Relaxed structures: Pnma SrHfO3(010) on Fm-3m CaS(100)

1 cell of SrHfO3(010) on 2 of CaS(100), with [100] along [001]; the film is strained by −1.3% and −1.6% in the plane and +1.1% along its normal. The learned potential PET-MAD placed the film on the substrate, for up to three pairs of terminations. DFT then relaxed up to 6 Å on each side of the interface, with the rest of the substrate held and the rest of the film rigid, and the same atoms of each slab alone.

The interface (14 Ca, 10 Hf, 30 O, 14 S and 10 Sr atoms), relaxed in r2SCAN+rVV10:
78
Lattice="4.0193 4.0193 0 -4.0193 4.0193 0 0 0 51.2" pbc="T T F"
S -2.006 2.008 6.607
S -2.006 6.027 6.607
Ca -4.016 4.017 6.689
Ca 0.003 4.017 6.689
Ca -2.007 2.009 9.447
Ca -2.007 6.028 9.447
S -4.019 4.019 9.482
S 0 4.019 9.482
Ca 0 0 12.305
S -2.01 2.01 12.305
S 2.01 2.01 12.305
Ca 0 4.019 12.305
S 0 0 15.147
Ca -2.01 2.01 15.147
Ca 2.01 2.01 15.147
S 0 4.019 15.147
Ca 0 0 17.989
S -2.01 2.01 17.989
S 2.01 2.01 17.989
Ca 0 4.019 17.989
Ca -2.001 2.002 20.78
Ca 2.002 2.019 20.78
S -4.006 4.009 20.862
S -0.012 4.034 20.862
S -1.945 1.948 23.534
S 1.946 2.078 23.534
Ca -3.965 3.978 23.876
Ca -0.045 4.076 23.877
O -2.604 3.964 25.895
O -0.06 5.441 25.898
Hf -2.031 5.963 26.1
Hf 1.941 6.012 26.1
O -0.066 2.321 26.287
O 2.315 3.958 26.29
Sr 0.026 0.079 28.11
Sr 0.077 4.049 28.111
O -1.878 5.689 28.133
O 1.669 6.17 28.132
O -0.055 2.3 29.929
O 2.293 3.969 29.918
Hf 1.952 1.962 30.197
Hf 1.956 5.976 30.198
O -2.401 3.969 30.469
O -0.056 5.642 30.46
O 1.761 2.275 32.249
Sr -0.177 3.887 32.249
O 2.255 5.765 32.248
Sr -0.142 7.866 32.248
O -2.379 3.97 34.02
O -0.06 5.662 34.036
Hf 1.95 1.96 34.306
Hf 1.952 5.98 34.306
O -0.059 2.28 34.577
O 2.262 3.97 34.593
Sr 0.023 0.069 36.364
Sr 0.059 4.053 36.364
O -1.88 5.665 36.364
O 1.647 6.193 36.365
O 2.266 3.97 38.137
O -0.057 2.28 38.152
Hf 1.951 1.96 38.422
Hf 1.951 5.98 38.422
O -2.378 3.97 38.712
O -0.059 5.663 38.693
O -1.768 1.771 40.473
O 1.773 2.269 40.474
Sr -0.173 3.876 40.461
Sr -0.155 7.873 40.464
O -2.491 3.968 42.318
O -0.061 5.556 42.321
Hf 1.947 1.976 42.574
Hf 1.966 5.976 42.574
O -0.06 2.399 42.772
O 2.389 3.968 42.777
Sr -3.88 4.023 44.481
Sr 0 4.166 44.478
O -1.948 5.67 44.596
O 1.642 6.102 44.596

The strained slab of Pnma SrHfO3(010) alone (10 Hf, 30 O and 10 Sr atoms), relaxed in r2SCAN+rVV10:
50
Lattice="4.0193 4.0193 0 -4.0193 4.0193 0 0 0 32" pbc="T T F"
O -2.288 3.974 6.625
O -0.051 5.757 6.646
Hf -2.01 5.948 6.944
Hf 1.926 6.036 6.944
O -0.057 2.097 7.145
O 2.092 3.968 7.141
Sr -0.018 0.067 8.791
Sr 0.065 4.008 8.796
O -1.84 5.68 8.896
O 1.665 6.214 8.896
O -0.052 2.295 10.67
O 2.287 3.973 10.656
Hf 1.951 1.961 10.964
Hf 1.956 5.976 10.964
O -2.378 3.973 11.248
O -0.052 5.664 11.236
O 1.765 2.28 13.004
Sr -0.173 3.892 13.004
O 2.259 5.77 13.004
Sr -0.138 7.871 13.004
O -2.375 3.975 14.775
O -0.056 5.667 14.791
Hf 1.954 1.965 15.062
Hf 1.956 5.984 15.061
O -0.054 2.284 15.332
O 2.266 3.975 15.348
Sr 0.027 0.074 17.119
Sr 0.063 4.057 17.12
O -1.876 5.67 17.12
O 1.651 6.198 17.12
O -0.053 2.285 18.907
O 2.27 3.974 18.892
Hf 1.955 1.965 19.177
Hf 1.956 5.984 19.177
O -0.055 5.667 19.448
O -2.374 3.975 19.467
O -1.764 1.775 21.229
O 1.777 2.274 21.229
Sr -0.169 3.88 21.216
Sr -0.15 7.878 21.219
O -2.487 3.973 23.073
O -0.057 5.561 23.076
Hf 1.951 1.981 23.329
Hf 1.971 5.981 23.329
O -0.056 2.404 23.527
O 2.393 3.973 23.532
Sr -3.875 4.027 25.236
Sr 0.004 4.17 25.234
O -1.944 5.675 25.351
O 1.646 6.107 25.351

The interface (14 Ca, 10 Hf, 30 O, 14 S and 10 Sr atoms), relaxed in r2SCAN+rVV10:
78
Lattice="4.0193 4.0193 0 -4.0193 4.0193 0 0 0 51.84" pbc="T T F"
S -2.006 2.008 6.753
Ca -4.016 4.017 6.834
Ca 0.003 4.017 6.834
S -2.006 6.027 6.753
Ca -2.007 2.009 9.593
S -4.019 4.019 9.627
S 0 4.019 9.627
Ca -2.007 6.028 9.593
Ca 0 0 12.45
S -2.01 2.01 12.45
S 2.01 2.01 12.45
Ca 0 4.019 12.45
S 0 0 15.292
Ca -2.01 2.01 15.292
Ca 2.01 2.01 15.292
S 0 4.019 15.292
Ca 0 0 18.134
S -2.01 2.01 18.134
S 2.01 2.01 18.134
Ca 0 4.019 18.134
Ca -2.004 2.006 20.949
Ca 2.006 2.015 20.948
S -4.013 4.014 20.988
S -0.004 4.025 20.988
S -1.986 1.986 23.744
S 1.987 2.032 23.744
Ca -3.993 4.003 23.906
Ca -0.016 4.045 23.906
O -0.179 4.132 26.33
O 0.111 7.858 26.331
Sr -1.972 2.143 26.564
Sr -1.874 6.062 26.562
O 0.376 2.02 28.259
O 2.02 4.396 28.266
Hf 0 0.024 28.41
Hf 0.025 4.018 28.41
O -1.999 3.692 28.643
O -0.328 6.039 28.646
O -0.17 0.298 30.494
O 0.289 3.839 30.495
Sr -2.084 5.928 30.505
Sr 1.911 5.955 30.509
O -1.999 3.714 32.282
O -0.299 6.041 32.265
Hf 0.011 0.012 32.552
Hf 0.013 4.031 32.551
O 0.323 2.021 32.839
O 2.022 4.35 32.822
Sr -1.88 2.104 34.61
Sr 2.104 2.139 34.609
O -0.292 4.244 34.61
O 0.201 7.735 34.61
O 0.327 2.021 36.382
O 2.023 4.351 36.397
Hf 0.012 0.011 36.667
Hf 0.013 4.031 36.667
O -1.998 3.714 36.938
O -0.298 6.041 36.957
O -0.178 0.326 38.726
O 0.316 3.816 38.726
Sr -2.081 5.917 38.726
Sr 1.903 5.958 38.726
O -1.999 3.714 40.514
O -0.299 6.041 40.497
Hf 0.004 0.011 40.774
Hf 0.011 4.023 40.773
O 0.352 2.022 41.072
O 2.022 4.372 41.059
O -0.278 4.247 42.836
O 0.218 7.747 42.836
Sr -1.88 2.062 42.943
Sr 2.061 2.137 42.947
O 0.175 2.012 44.604
O 2.015 4.189 44.6
Hf -3.957 3.996 44.793
Hf -0.02 4.083 44.793
O -1.997 3.762 45.064
O -0.255 6.038 45.085

The strained slab of Pnma SrHfO3(010) alone (10 Hf, 30 O and 10 Sr atoms), relaxed in r2SCAN+rVV10:
50
Lattice="4.0193 4.0193 0 -4.0193 4.0193 0 0 0 32" pbc="T T F"
O -0.277 4.155 6.644
O 0.132 7.761 6.644
Sr -1.947 2.214 6.773
Sr -1.805 6.09 6.771
O 0.457 2.023 8.474
O 2.022 4.479 8.481
Hf 0.008 0.031 8.671
Hf 0.03 4.028 8.671
O -1.999 3.615 8.912
O -0.406 6.041 8.915
O -0.172 0.308 10.761
O 0.298 3.838 10.761
Sr -2.091 5.924 10.778
Sr 1.904 5.95 10.781
O -0.3 6.041 12.534
O -2.001 3.714 12.55
Hf 0.01 0.012 12.82
Hf 0.011 4.031 12.82
O 0.321 2.021 13.107
O 2.02 4.35 13.091
Sr -1.882 2.104 14.879
Sr 2.102 2.139 14.878
O -0.294 4.244 14.879
O 0.199 7.735 14.879
O 0.326 2.021 16.651
O 2.022 4.351 16.666
Hf 0.011 0.011 16.936
Hf 0.011 4.031 16.936
O -2 3.714 17.207
O -0.299 6.041 17.226
O -0.179 0.326 18.995
O 0.315 3.816 18.995
Sr -2.083 5.917 18.995
Sr 1.901 5.958 18.995
O -2.001 3.714 20.782
O -0.3 6.041 20.766
Hf 0.002 0.011 21.042
Hf 0.01 4.023 21.041
O 0.35 2.022 21.34
O 2.02 4.372 21.327
O -0.28 4.247 23.104
O 0.216 7.747 23.104
Sr -1.881 2.062 23.212
Sr 2.059 2.137 23.216
O 0.174 2.012 24.872
O 2.013 4.189 24.869
Hf -3.959 3.996 25.062
Hf -0.022 4.083 25.061
O -1.999 3.762 25.333
O -0.256 6.038 25.354
